Relaxed surfaces of CsAgSn3 (I4mm)

Miller indices refer to the conventional cell with roughly a = 5.0 Å, c = 12.2 Å. A slab's termination, or an adsorbate's site, needn't be the most stable one. Unless it was free, the lattice is the bulk crystal's, which may come from another functional.

A (001) slab (6 Ag, 6 Cs and 18 Sn atoms), relaxed in r2SCAN with the first 16 atoms held:
30
Lattice="7.0883 0 0 0 7.0883 0 0 0 34.7775" pbc="T T F"
Ag 0 0 12.769
Ag 3.544 3.544 12.769
Cs 3.544 0 14.323
Cs 0 3.544 14.323
Sn 0 0 15.706
Sn 3.544 3.544 15.706
Sn 1.772 1.772 17.472
Sn 5.316 1.772 17.472
Sn 1.772 5.316 17.472
Sn 5.316 5.316 17.472
Ag 3.544 0 18.901
Ag 0 3.544 18.901
Cs 0 0 20.455
Cs 3.544 3.544 20.455
Sn 3.544 0 21.839
Sn 0 3.544 21.839
Cs 0 0 7.948
Sn 3.544 0 9.538
Sn 0 3.544 9.531
Sn 1.782 1.784 11.304
Sn 5.306 1.784 11.304
Sn 1.782 5.305 11.304
Sn 5.306 5.305 11.304
Sn 1.793 1.751 23.591
Sn 5.295 1.751 23.591
Sn 1.793 5.337 23.591
Sn 5.295 5.337 23.591
Ag 0 0 24.673
Ag 3.544 3.544 24.673
Cs 0 3.544 26.547

A (103) slab (5 Ag, 5 Cs and 15 Sn atoms), relaxed in r2SCAN with the first 9 atoms held:
25
Lattice="5.0122 0 0 -2.5061 9.7022 0 0 0 30.6363" pbc="T T F"
Ag 2.506 8.708 12.466
Sn 2.506 5.863 12.942
Sn 0 3.921 14.526
Sn 0 0.863 14.742
Cs 0 7.748 15.254
Ag 2.506 4.824 15.634
Sn 2.506 1.979 16.11
Sn 0 0.037 17.694
Sn 2.506 6.681 17.91
Sn 0 8.533 8.312
Sn 2.506 1.695 8.424
Cs 2.506 5.623 8.525
Ag 0 2.705 9.639
Sn 2.506 9.629 9.76
Sn 0 7.76 11.33
Sn 0 4.775 11.54
Cs 2.506 1.909 12.205
Cs 0 3.862 18.354
Ag 2.506 1.003 18.846
Sn 0 7.891 19.204
Sn 2.506 5.727 20.813
Sn 2.506 2.811 21.033
Ag 0 6.397 21.59
Cs 2.506 9.563 21.888
Sn 0 3.795 22.544

A (112) slab (5 Ag, 5 Cs and 15 Sn atoms), relaxed in r2SCAN with the first 7 atoms held:
25
Lattice="7.083 0 0 0 7.0883 0 0 0 30.124" pbc="T T F"
Sn 4.729 3.544 12.728
Ag 0.412 0 14.327
Sn 5.371 1.772 15.146
Cs 1.757 3.544 15.105
Sn 5.371 5.316 15.146
Sn 2.955 0 15.797
Ag 5.722 3.544 17.396
Cs 4.929 3.544 8.368
Ag 3.508 0 8.929
Sn 1.416 1.91 9.132
Sn 1.416 5.178 9.132
Sn 6.266 0 9.511
Ag 2.203 3.544 11.417
Sn 0.016 1.701 11.99
Sn 0.016 5.387 11.99
Cs 3.504 0 12.197
Cs 7.049 0 18
Sn 3.587 1.833 18.326
Sn 3.587 5.255 18.326
Sn 1.106 3.544 18.858
Ag 4.176 0 20.521
Sn 1.973 1.781 21.187
Sn 1.973 5.307 21.187
Sn 6.793 0 21.611
Cs 5.406 3.544 21.989

A (100) slab (6 Ag, 6 Cs and 18 Sn atoms), relaxed in r2SCAN:
30
Lattice="5.0122 0 0 0 12.265 0 0 0 28.9104" pbc="T T F"
Cs 0 0.008 7.747
Sn 2.506 9.234 8.137
Sn 0 7.546 8.225
Sn 2.506 3.207 8.385
Ag 0 4.754 8.457
Sn 2.506 1.297 10.621
Ag 2.506 10.668 10.608
Sn 0 3.106 10.671
Sn 0 9.248 10.665
Cs 2.506 6.179 10.791
Sn 2.506 3.095 13.207
Ag 0 4.539 13.185
Sn 0 7.501 13.215
Sn 2.506 9.278 13.234
Cs 0 12.223 13.177
Sn 2.506 1.368 15.695
Sn 0 3.145 15.677
Cs 2.506 6.09 15.733
Sn 0 9.228 15.704
Ag 2.506 10.671 15.726
Cs 0 0.047 18.119
Sn 2.506 3.115 18.246
Sn 2.506 9.238 18.24
Ag 0 4.535 18.302
Sn 0 7.43 18.289
Sn 0 9.339 20.525
Ag 2.506 10.887 20.453
Sn 2.506 1.413 20.686
Sn 0 3.102 20.774
Cs 2.506 6.14 21.163

A (104) slab (8 Ag, 8 Cs and 24 Sn atoms), relaxed in r2SCAN with the first 15 atoms held:
40
Lattice="5.0122 0 0 0 23.5028 0 0 0 27.0409" pbc="T T F"
Sn 2.506 9.257 12.113
Ag 2.506 3.449 12.223
Cs 0 6.397 12.241
Sn 2.506 0.565 12.312
Sn 2.506 12.316 12.312
Sn 0 18.871 13.421
Ag 0 13.062 13.531
Cs 2.506 16.011 13.549
Sn 0 10.178 13.62
Sn 0 21.93 13.62
Sn 2.506 4.982 14.729
Ag 2.506 22.676 14.839
Cs 0 2.122 14.857
Sn 2.506 8.041 14.927
Sn 2.506 19.792 14.927
Sn 0 3.822 8.043
Cs 2.506 0.937 8.112
Sn 0 6.638 8.469
Cs 0 10.537 9.262
Sn 2.506 13.48 9.381
Sn 2.506 4.702 9.656
Sn 2.506 16.299 9.793
Ag 2.506 7.484 9.881
Cs 2.506 20.144 10.688
Sn 0 23.096 10.8
Sn 0 2.615 10.984
Sn 0 14.351 10.973
Ag 0 17.134 11.174
Ag 0 8.541 15.84
Sn 0 14.571 15.992
Sn 0 17.479 16.185
Sn 0 5.854 16.337
Cs 2.506 11.599 16.533
Ag 2.506 18.015 17.092
Sn 2.506 0.71 17.296
Sn 2.506 3.664 17.539
Sn 2.506 15.323 17.651
Cs 0 21.158 17.752
Ag 0 4.127 18.535
Sn 0 1.415 18.94

A (105) slab (6 Ag, 6 Cs and 18 Sn atoms), relaxed in r2SCAN with the first 12 atoms held:
30
Lattice="5.0122 0 0 -2.5061 13.9506 0 0 0 29.3057" pbc="T T F"
Ag 0 2.01 12.303
Cs 2.506 4.944 12.597
Sn 0 7.803 12.738
Sn 0 10.83 13.222
Sn 2.506 8.579 14.324
Ag 2.506 11.459 14.506
Cs 2.506 0.442 14.8
Sn 0 3.301 14.941
Sn 0 6.328 15.425
Sn 2.506 4.077 16.527
Ag 2.506 6.957 16.709
Cs 0 9.891 17.003
Cs 2.506 13.847 7.98
Sn 2.505 2.775 8.188
Sn 2.507 5.548 8.879
Sn 0 3.512 9.869
Cs 2.506 9.319 10.13
Ag 0.002 6.263 10.33
Sn 0.001 12.253 10.517
Sn 2.507 1.3 11.001
Sn 2.507 13.105 12.098
Sn 2.506 12.688 17.144
Sn 0.002 1.697 17.623
Ag 2.508 2.214 18.555
Sn 0.001 13.437 18.824
Sn 2.503 8.259 19.296
Cs 0 5.191 19.504
Sn 2.509 11.172 19.837
Ag 0.002 11.532 20.862
Sn -0.004 8.798 21.003

A (101) slab (6 Ag, 6 Cs and 18 Sn atoms), relaxed in r2SCAN with the first 12 atoms held:
30
Lattice="7.083 0 0 -3.5362 9.3759 0 0 0 30.2991" pbc="T T F"
Cs 5.304 0.673 12.83
Cs -0.005 5.361 12.83
Sn 1.835 1.985 14.021
Sn 3.608 6.673 14.021
Ag 3.959 3.861 14.562
Ag -1.351 8.549 14.562
Sn -0.581 2.899 15.673
Sn 1.192 7.587 15.673
Sn 1.835 4.665 16.341
Sn -3.475 9.353 16.341
Cs 3.531 1.344 17.469
Cs -1.779 6.032 17.469
Cs 7.071 0.007 7.974
Sn 3.54 1.346 9.465
Sn -1.777 6.01 9.522
Ag 5.731 3.163 10.136
Ag 0.394 7.902 10.135
Sn 1.207 2.262 10.917
Sn 2.912 6.906 10.912
Sn 3.587 4.035 11.658
Sn -1.77 8.678 11.683
Sn 0.084 2.651 18.693
Sn 1.834 7.341 18.676
Ag 2.257 4.497 19.262
Ag -3.053 9.202 19.275
Sn 4.784 3.526 20.248
Sn -0.494 8.244 20.269
Sn 0.104 5.278 20.949
Sn 5.42 0.667 20.961
Cs 3.51 6.707 22.297

A (102) slab (12 Ag, 12 Cs and 36 Sn atoms), relaxed in r2SCAN with the first 26 atoms held:
60
Lattice="10.0244 0 0 0 15.8404 0 0 0 28.0751" pbc="T T F"
Sn 0 0.848 12.123
Sn 5.012 0.848 12.123
Sn 0 8.768 12.123
Sn 5.012 8.768 12.123
Cs 0 12.664 12.071
Cs 5.012 12.664 12.071
Sn 0 5.815 12.946
Sn 5.012 5.815 12.946
Ag 2.506 9.875 13.028
Ag 7.518 9.875 13.028
Cs 2.506 3.158 14.011
Cs 7.518 3.158 14.011
Sn 2.506 7.182 14.064
Sn 7.518 7.182 14.064
Sn 2.506 15.102 14.064
Sn 7.518 15.102 14.064
Sn 2.506 12.149 14.887
Sn 7.518 12.149 14.887
Ag 0 0.368 14.968
Ag 5.012 0.368 14.968
Sn 0 5.596 16.004
Sn 5.012 5.596 16.004
Cs 0 9.492 15.952
Cs 5.012 9.492 15.952
Sn 0 13.516 16.004
Sn 5.012 13.516 16.004
Cs 0 0.006 7.942
Sn 5.012 11.746 8.428
Sn 0 11.796 8.378
Sn 5.012 8.908 8.986
Sn 0 8.995 8.992
Ag 2.49 12.967 9.385
Ag 7.534 12.967 9.385
Cs 2.486 6.155 9.799
Cs 7.538 6.155 9.799
Sn 2.542 10.301 10.178
Sn 7.482 10.301 10.178
Sn 2.512 2.303 10.29
Sn 7.512 2.303 10.29
Sn 2.531 15.331 10.904
Sn 7.494 15.331 10.904
Ag 0 3.485 11.319
Ag 5.012 3.488 11.322
Sn 0 2.737 16.785
Sn 5.012 2.715 16.75
Ag 2.512 6.709 16.978
Ag 7.512 6.709 16.978
Sn 2.547 4.04 17.934
Sn 7.477 4.04 17.934
Sn 2.507 11.777 17.968
Sn 7.518 11.777 17.968
Cs 2.506 15.82 18.172
Cs 7.518 15.82 18.172
Ag 0 12.576 18.653
Ag 5.012 12.561 18.666
Sn 2.526 8.925 18.754
Sn 7.499 8.925 18.754
Cs 0 6.122 20.048
Sn 5.012 10.136 20.021
Sn 0 10.178 20.023

A (103) slab (10 Ag, 10 Cs and 30 Sn atoms), relaxed in r2SCAN with the first 24 atoms held:
50
Lattice="10.0206 0 0 2.507 9.7058 0 0 0 32.2204" pbc="T T F"
Ag 9.058 0.249 12.466
Ag 10.312 5.101 12.466
Sn 6.303 0.96 12.942
Sn 7.557 5.813 12.942
Sn 5.05 3.872 14.526
Sn 6.303 8.725 14.526
Sn 2.089 4.637 14.742
Sn 3.342 9.49 14.742
Cs 8.756 2.915 15.254
Cs 10.009 7.768 15.254
Ag 5.298 1.22 15.634
Ag 6.551 6.073 15.634
Sn 2.543 1.932 16.11
Sn 3.796 6.784 16.11
Sn 1.289 4.844 17.694
Sn 2.543 9.697 17.694
Sn 7.095 0.756 17.91
Sn 8.349 5.608 17.91
Cs 4.995 3.886 18.422
Cs 6.249 8.739 18.422
Ag 1.537 2.191 18.802
Ag 2.791 7.044 18.802
Sn 8.803 2.903 19.278
Sn 10.056 7.756 19.278
Sn 2.161 2.037 8.122
Sn 9.399 2.768 8.278
Cs 6.079 0.929 8.442
Cs 7.202 5.947 8.601
Sn 10.842 7.513 8.571
Sn 9.978 0.116 9.721
Sn 11.211 4.747 9.74
Ag 3.801 3.684 9.767
Ag 5.254 9.501 9.791
Sn 8.811 2.897 11.331
Sn 10.004 7.773 11.395
Sn 5.911 3.636 11.548
Sn 7.118 8.527 11.599
Cs 3.691 6.798 11.957
Cs 2.441 1.965 12.301
Sn 6.129 1.007 20.841
Sn 7.46 5.836 20.82
Sn 3.247 1.747 20.926
Sn 4.616 6.571 21.165
Ag 7.393 3.259 21.647
Ag 8.638 8.132 21.644
Cs 9.814 0.044 21.993
Cs 11.085 4.913 21.997
Sn 4.871 3.733 22.636
Sn 6.204 8.934 22.641
Sn 3.013 1.812 23.879

A (105) slab (12 Ag, 12 Cs and 36 Sn atoms), relaxed in r2SCAN with the first 24 atoms held:
60
Lattice="10.0244 0 0 -2.5061 13.9506 0 0 0 29.5997" pbc="T T F"
Cs 2.506 4.944 12.597
Cs 7.518 4.944 12.597
Sn 0 7.803 12.738
Sn 5.012 7.803 12.738
Sn 0 10.83 13.222
Sn 5.012 10.83 13.222
Sn 2.506 8.579 14.324
Sn 7.518 8.579 14.324
Ag 2.506 11.459 14.506
Ag 7.518 11.459 14.506
Cs 2.506 0.442 14.8
Cs 7.518 0.442 14.8
Sn 0 3.301 14.941
Sn 5.012 3.301 14.941
Sn 0 6.328 15.425
Sn 5.012 6.328 15.425
Sn 2.506 4.077 16.527
Sn 7.518 4.077 16.527
Ag 2.506 6.957 16.709
Ag 7.518 6.957 16.709
Cs 0 9.891 17.003
Cs 5.012 9.891 17.003
Sn 2.506 12.75 17.144
Sn 7.518 12.75 17.144
Cs 7.518 13.78 7.869
Sn 2.556 2.661 8.248
Sn 7.462 2.658 8.244
Sn 2.512 5.467 8.891
Sn 7.516 5.462 8.891
Sn -0.003 3.473 9.883
Sn 5.012 3.462 9.924
Cs 2.508 9.347 10.022
Cs 7.518 9.305 10.104
Ag 0.004 6.237 10.345
Ag 5.013 6.239 10.336
Sn 0.008 12.251 10.505
Sn 5.009 12.254 10.506
Sn 2.522 1.255 11.025
Sn 7.506 1.258 11.023
Sn 2.508 13.097 12.083
Sn 7.523 13.091 12.101
Ag 0.001 1.995 12.353
Ag 5.014 1.992 12.381
Sn 0.003 1.749 17.602
Sn 5.016 1.756 17.627
Ag 2.502 2.21 18.575
Ag 7.529 2.212 18.576
Sn 0.051 13.42 18.811
Sn 4.964 13.421 18.812
Sn 7.51 8.205 19.308
Sn 2.506 8.266 19.295
Cs 0.014 5.271 19.362
Cs 5.001 5.212 19.454
Sn 7.519 11.068 19.8
Sn 2.509 11.164 19.831
Ag -0.008 11.465 20.808
Ag 5.024 11.467 20.811
Sn -0.01 8.736 21.048
Sn 5.009 8.736 21.05
Cs 0.003 0.564 21.549

A (215) slab (7 Ag, 7 Cs and 21 Sn atoms), relaxed in r2SCAN with the first 13 atoms held:
35
Lattice="10.0206 0 0 -3.753 9.2912 0 0 0 27.1356" pbc="T T F"
Ag 5.305 4.533 11.636
Cs 5.003 0.681 11.857
Sn 0.843 6.191 11.963
Sn 3.804 6.898 12.327
Sn 8.81 0.816 13.154
Ag 1.545 1.662 13.291
Cs -2.511 7.101 13.512
Sn 7.103 3.32 13.618
Sn 0.043 4.027 13.982
Sn 1.297 7.237 14.809
Ag 4.052 8.082 14.946
Cs 3.749 4.23 15.167
Sn 3.342 0.449 15.273
Cs 2.394 6.521 8.111
Sn 3.441 0.295 8.324
Sn 1.793 2.657 8.451
Ag 6.168 0.956 8.88
Sn 4.608 3.316 9.005
Cs -1.493 3.701 9.854
Sn 6.15 6.712 9.879
Sn 4.57 9.098 10.248
Ag -1.054 7.524 10.278
Sn 1.206 0.585 10.666
Sn 2.504 3.649 11.401
Sn 6.268 1.053 15.532
Sn 7.664 4.483 16.443
Ag 0.406 5.228 16.716
Sn 5.926 6.833 16.864
Cs -0.121 1.373 17.21
Sn -1.141 7.588 17.347
Ag 6.191 2.573 17.834
Sn 3.712 1.376 18.161
Sn 2.441 4.003 18.38
Cs 2.522 7.828 18.946
Sn 5.195 4.843 18.992

A (217) slab (8 Ag, 8 Cs and 24 Sn atoms), relaxed in r2SCAN with the first 15 atoms held:
40
Lattice="10.0206 0 0 -1.2535 11.1373 0 0 0 27.1438" pbc="T T F"
Ag 2.798 0.315 11.797
Sn 0.043 1.133 12.052
Cs 3.749 8.317 12.331
Sn 8.81 4.375 12.742
Sn 5.849 5.17 12.731
Ag 0.291 6.8 13.178
Sn 7.557 7.618 13.432
Cs 2.496 3.664 13.712
Sn 4.596 0.517 14.112
Sn 6.303 10.86 14.122
Ag 9.058 2.147 14.558
Sn 6.303 2.965 14.812
Cs -0.011 10.149 15.092
Sn 5.05 6.208 15.503
Sn 2.089 7.002 15.492
Cs 0.03 0.063 7.873
Sn 0.618 7.776 8.336
Sn 3.404 7.106 8.704
Cs 7.239 6.301 9.195
Sn 2.297 10.061 9.208
Ag 5.038 9.355 9.534
Sn 9.515 3.315 9.906
Sn 2.3 2.605 10.025
Sn 1.132 5.75 10.647
Cs 6.09 1.821 10.68
Ag 3.846 5.009 10.72
Sn 0.069 8.925 11.23
Sn 7.202 9.823 11.268
Ag 6.714 8.611 16.047
Sn 3.941 9.273 16.176
Sn 0.891 2.345 16.846
Sn 3.708 1.458 16.872
Cs 8.587 5.37 16.919
Ag 4.862 3.926 17.01
Sn 2.41 4.927 17.76
Sn 8.723 8.972 18.105
Cs 7.379 0.762 18.31
Ag 2.458 10.262 18.302
Sn 1.394 7.747 18.387
Sn 1.304 0.276 18.996
